Relaxed surfaces of Zr2AuN (Cmcm)

Miller indices refer to the conventional cell with roughly a = 3.3 Å, b = 17.2 Å, c = 4.6 Å. A slab's termination, or an adsorbate's site, needn't be the most stable one. Unless it was free, the lattice is the bulk crystal's, which may come from another functional.

A (010) slab (4 Au, 4 N and 8 Zr atoms), relaxed in r2SCAN:
16
Lattice="3.2593 0 0 0 4.579 0 0 0 30.6125" pbc="T T F"
Au 0 1.145 7.563
Zr 1.63 3.434 8.592
N 0 3.434 10.101
Zr 0 1.145 10.34
Zr 1.63 3.434 11.665
N 1.63 1.145 11.928
Zr 0 1.145 13.495
Au 1.63 3.434 14.527
Au 1.63 1.145 16.086
Zr 0 3.434 17.118
N 1.63 3.434 18.685
Zr 1.63 1.145 18.948
Zr 0 3.434 20.273
N 0 1.145 20.511
Zr 1.63 1.145 22.021
Au 0 3.434 23.049

A (150) slab (10 Au, 10 N and 20 Zr atoms), relaxed in r2SCAN:
40
Lattice="4.579 0 0 0 11.8413 0 0 0 25.5412" pbc="T T F"
Au 1.145 4.767 7.684
N 3.434 0.966 7.931
N 1.145 10.368 7.916
Zr 1.145 0.748 7.958
Zr 3.434 3.168 8.225
Zr 1.145 8.127 8.175
Zr 3.434 10.572 8.21
Au 3.434 6.322 8.364
Au 1.145 2.712 9.997
N 1.145 8.058 10.332
Zr 1.145 10.359 10.251
Zr 3.434 0.881 10.353
N 3.434 10.473 10.429
Zr 1.145 5.768 10.47
Zr 3.434 8.238 10.496
Au 3.434 3.932 11.012
Au 1.145 0.536 12.245
Zr 1.145 8.059 12.586
N 1.145 5.825 12.742
Zr 3.434 10.492 12.658
N 3.434 8.259 12.799
Zr 1.145 3.592 12.884
Zr 3.434 6.025 12.955
Au 3.434 1.707 13.296
Au 1.145 10.152 14.529
Zr 1.145 5.847 15.046
N 1.145 3.611 15.112
Zr 3.434 8.316 15.071
Zr 1.145 1.361 15.189
N 3.434 6.026 15.209
Zr 3.434 3.725 15.29
Au 3.434 11.372 15.544
Au 1.145 7.762 17.178
Zr 1.145 3.512 17.331
Zr 1.145 10.916 17.316
Zr 3.434 5.957 17.366
N 1.145 1.276 17.61
Zr 3.434 1.495 17.583
N 3.434 3.716 17.626
Au 3.434 9.317 17.858

A (001) slab (6 Au, 6 N and 12 Zr atoms), relaxed in r2SCAN:
24
Lattice="3.2593 0 0 -1.6296 8.5921 0 0 0 26.4475" pbc="T T F"
N 1.63 3.334 7.428
Au 0 7.801 7.473
Zr 0 4.875 7.58
Zr 0 1.841 7.729
Zr 1.63 6.807 9.746
Au 1.63 0.774 9.841
Zr 1.63 3.663 9.813
N 0 5.236 9.769
Zr 0 1.835 12.105
N 1.63 3.391 12.084
Zr 0 4.959 12.071
Au 0 7.792 12.089
Zr 1.63 6.757 14.342
Au 1.63 0.8 14.358
Zr 1.63 3.633 14.377
N 0 5.201 14.364
Zr 0 4.929 16.634
Au 0 7.819 16.606
Zr 0 1.785 16.702
N 1.63 3.356 16.679
Zr 1.63 6.751 18.718
Zr 1.63 3.717 18.868
Au 1.63 0.791 18.975
N 0 5.258 19.02

A (130) slab (8 Au, 8 N and 16 Zr atoms), relaxed in r2SCAN:
32
Lattice="4.579 0 0 0 9.8856 0 0 0 25.5539" pbc="T T F"
Au 3.434 2.899 7.662
Zr 3.434 9.88 7.952
N 3.434 7.724 8.14
Zr 1.145 7.514 8.22
N 1.145 5.415 8.762
Zr 3.434 5.643 8.908
Zr 1.145 3.261 9.407
Au 1.145 0.18 9.475
Au 3.434 1.461 10.441
Zr 3.434 8.272 10.503
Zr 1.145 5.947 10.972
N 3.434 6.106 11.099
N 1.145 3.771 11.583
Zr 3.434 3.981 11.755
Zr 1.145 1.599 12.266
Au 1.145 8.395 12.398
Au 3.434 9.764 13.156
Zr 3.434 6.675 13.288
Zr 1.145 4.292 13.798
N 3.434 4.503 13.971
N 1.145 2.168 14.455
Zr 3.434 2.326 14.581
Zr 1.145 0.002 15.051
Au 1.145 6.813 15.112
Zr 3.434 5.012 16.147
Au 3.434 8.094 16.079
Zr 1.145 2.63 16.646
N 3.434 2.859 16.792
Zr 3.434 0.76 17.334
N 1.145 0.549 17.414
Zr 1.145 8.28 17.602
Au 1.145 5.375 17.892
